Relaxed point defects in NaCa3Hf4N8 (R-3m)

Each is one defect in a periodic cell, named by the atoms that it adds and removes. Nearby atoms may have rearranged, and its site needn't be the most stable one. Unless it was free, the lattice is the bulk crystal's, which may come from another functional.

One N vacancy (Ca12Hf16N31Na4), relaxed in r2SCAN:
63
Lattice="-6.5349 -3.7729 5.5997 0 7.5459 5.5997 -6.5349 3.7729 -5.5997" pbc="T T T"
N -8.176 2.826 -3.953
N -4.886 2.824 -4.01
N -6.486 5.697 -3.901
Hf -4.906 4.521 -2.944
Hf -8.165 4.716 -2.794
N -6.5 3.779 -1.607
Na -6.516 -0.011 0.02
Ca -3.279 -0.005 0.016
Ca -11.436 2.83 0.02
Ca -8.151 2.792 -0.025
Ca -4.899 2.826 -0.009
Ca -1.643 2.811 -0.02
Ca -6.644 5.612 0.072
Ca -4.914 8.607 0.072
N -4.888 -0.951 1.645
N -8.184 -0.946 1.645
N -9.827 1.901 1.637
N -6.54 1.901 1.645
N -3.259 1.887 1.616
N -8.157 4.706 1.589
N -4.922 4.705 1.611
N -1.609 4.702 1.597
N -6.537 7.547 1.582
N -9.803 7.554 1.646
N -3.268 7.57 1.611
N -11.444 4.655 1.699
Hf -9.636 3.874 2.656
Hf -0.16 3.866 2.691
Hf -6.521 -1.876 2.801
Hf -3.286 -1.876 2.797
Hf -8.179 0.949 2.798
Hf -4.903 0.926 2.801
Hf -6.488 3.758 2.822
Hf -3.316 3.76 2.819
Hf -11.434 6.599 2.806
Hf -4.902 6.603 2.81
Hf -8.156 6.655 2.83
Hf -1.646 6.651 2.819
Hf -6.574 9.395 2.83
Hf -3.231 9.399 2.822
N -9.85 0.004 3.957
N -6.54 0.003 4.011
N -3.257 -0.017 3.98
N -8.196 2.869 3.957
N -4.912 2.853 3.972
N -1.578 2.858 3.977
N -9.79 5.626 3.992
N -6.529 5.646 3.958
N -3.272 5.662 3.986
N -8.16 8.484 3.969
N -4.887 8.49 3.958
Ca -6.523 1.904 5.58
Na -3.284 1.906 5.577
Ca -8.164 4.717 5.591
Ca -4.902 4.729 5.616
Ca -1.642 4.721 5.594
Ca -9.761 7.549 5.575
Na -0.025 7.551 5.577
Na -9.721 1.839 5.664
N -6.531 3.765 7.216
N -6.532 1.824 9.576
N -8.194 4.715 9.572
N -4.881 4.715 9.58
